Relaxed point defects in WTa4Si3 (I4/mcm)

Each is one defect in a periodic cell, named by the atoms that it adds and removes. Nearby atoms may have rearranged, and its site needn't be the most stable one. Unless it was free, the lattice is the bulk crystal's, which may come from another functional.

One Ta vacancy (Si18Ta23W6), relaxed in r2SCAN:
47
Lattice="0 9.8956 0 -9.8956 0 0 4.9478 -4.9478 7.5703" pbc="T T T"
Ta -2.19 0.74 0
Si -6.563 1.584 0
Ta -4.14 2.773 0
Si -1.465 3.264 0
Ta -7.184 4.176 0
Ta -2.754 5.665 0
Si -8.29 6.581 0
Ta -5.721 7.115 0
Ta -0.751 7.77 0
Si -3.335 8.256 0
Ta -7.699 9.113 0
Si 0.035 0.097 1.24
Si -4.966 4.936 1.242
W -4.926 -0.008 1.263
W -0.001 4.981 1.263
Si -6.576 -1.61 2.526
Ta -2.175 -0.764 2.533
Ta -7.714 0.774 2.509
Si -3.314 1.628 2.525
Ta -0.734 2.201 2.543
Ta -5.723 2.765 2.474
Ta -2.753 4.201 2.524
Ta -7.141 5.706 2.515
Si -1.624 6.57 2.514
Ta -4.196 7.133 2.511
Ta 0.73 7.738 2.522
Si 1.593 3.349 2.575
W -4.957 0.029 3.767
Si -0.002 -0.001 3.802
Si -4.95 4.947 3.768
W -0.009 4.977 3.803
Ta -5.682 -2.747 5.028
Si -3.354 -1.599 4.996
Ta 2.195 -0.747 5.047
Ta -4.218 2.791 5.048
Si -1.628 3.337 5.044
Ta 2.773 4.184 5.038
Si 1.634 6.576 5.046
Ta -0.775 -2.183 5.097
Ta -2.193 0.758 5.055
Si -6.571 1.622 5.057
Ta 0.752 2.185 5.059
Ta -2.766 5.722 5.062
W -4.948 0.034 6.307
Si -0.018 -0.011 6.329
W 0.022 4.94 6.307
Si -4.913 5.044 6.33

One W vacancy (Si18Ta24W5), relaxed in r2SCAN:
47
Lattice="0 9.8956 0 -9.8956 0 0 4.9478 -4.9478 7.5703" pbc="T T T"
Si -1.556 3.392 0.119
Si -8.34 6.503 0.119
W -4.948 0 1.262
Si 0 0 1.262
Si -4.948 4.948 1.262
Si 1.556 3.392 2.404
Si -1.556 6.503 2.404
Si -6.545 -1.597 2.533
Ta -2.186 -0.763 2.538
Ta -7.709 0.763 2.538
Si -3.351 1.597 2.533
Ta -0.778 2.156 2.534
Ta -5.711 2.761 2.538
Ta -2.792 4.169 2.534
Ta -7.104 5.726 2.534
Ta -4.185 7.134 2.538
Ta 0.778 7.74 2.534
W 0 4.948 3.655
Si 0 0 3.793
Si -4.948 4.948 3.793
W -4.948 0 3.862
Ta -0.768 -2.167 5.033
Ta 0.768 2.167 5.033
Si -1.602 3.346 5
Ta 2.781 4.179 5.033
Ta -2.781 5.716 5.033
Si 1.602 6.549 5
Ta -5.716 -2.781 5.061
Si -3.346 -1.602 5.094
Ta 2.167 -0.768 5.061
Ta -2.167 0.768 5.061
Si -6.549 1.602 5.094
Ta -4.179 2.781 5.061
W 0 4.948 6.231
Si 0 0 6.301
Si -4.948 4.948 6.301
W -4.948 0 6.439
Ta 2.761 -4.185 7.556
Si -1.597 -3.351 7.561
Ta -4.169 -2.792 7.559
Ta 0.763 -2.186 7.556
Ta -2.156 -0.778 7.559
Ta 2.156 0.778 7.559
Ta -0.763 2.186 7.556
Ta 4.169 2.792 7.559
Si 1.597 3.351 7.561
Ta -2.761 4.185 7.556

One Si vacancy (Si17Ta24W6), relaxed in r2SCAN:
47
Lattice="0 9.8956 0 -9.8956 0 0 4.9478 -4.9478 7.5703" pbc="T T T"
Ta -2.142 0.751 0.03
Si -6.563 1.601 0.005
Ta -9.145 2.142 0.03
Ta -4.177 2.755 0.002
Si -1.601 3.332 0.005
Ta -7.141 4.177 0.002
Ta -2.755 5.718 0.002
Si -8.294 6.563 0.005
Ta -5.718 7.141 0.002
Ta -0.751 7.754 0.03
Si -3.332 8.294 0.005
Ta -7.754 9.145 0.03
W -4.948 0 1.262
Si -4.948 4.948 1.262
W 0 4.948 1.262
Si -6.563 -1.601 2.519
Ta -2.142 -0.751 2.493
Ta -7.754 0.751 2.493
Si -3.332 1.601 2.519
Ta -0.751 2.142 2.493
Ta -5.718 2.755 2.521
Si 1.601 3.332 2.519
Ta -2.755 4.177 2.521
Ta -7.141 5.718 2.521
Si -1.601 6.563 2.519
Ta -4.177 7.141 2.521
Ta 0.751 7.754 2.493
W -4.948 0 3.79
Si 0 0 3.77
Si -4.948 4.948 3.769
W 0 4.948 3.79
Ta -5.703 -2.763 5.028
Si -3.326 -1.622 5.047
Si -6.57 1.622 5.047
Ta -4.193 2.763 5.028
Si -1.622 3.326 5.047
Ta 2.763 4.193 5.028
Ta -2.763 5.703 5.028
Si 1.622 6.57 5.047
Ta -0.755 -2.184 5.066
Ta 2.184 -0.755 5.066
Ta -2.184 0.755 5.066
Ta 0.755 2.184 5.066
W -4.948 0 6.304
Si 0 0 6.325
Si -4.948 4.948 6.324
W 0 4.948 6.304
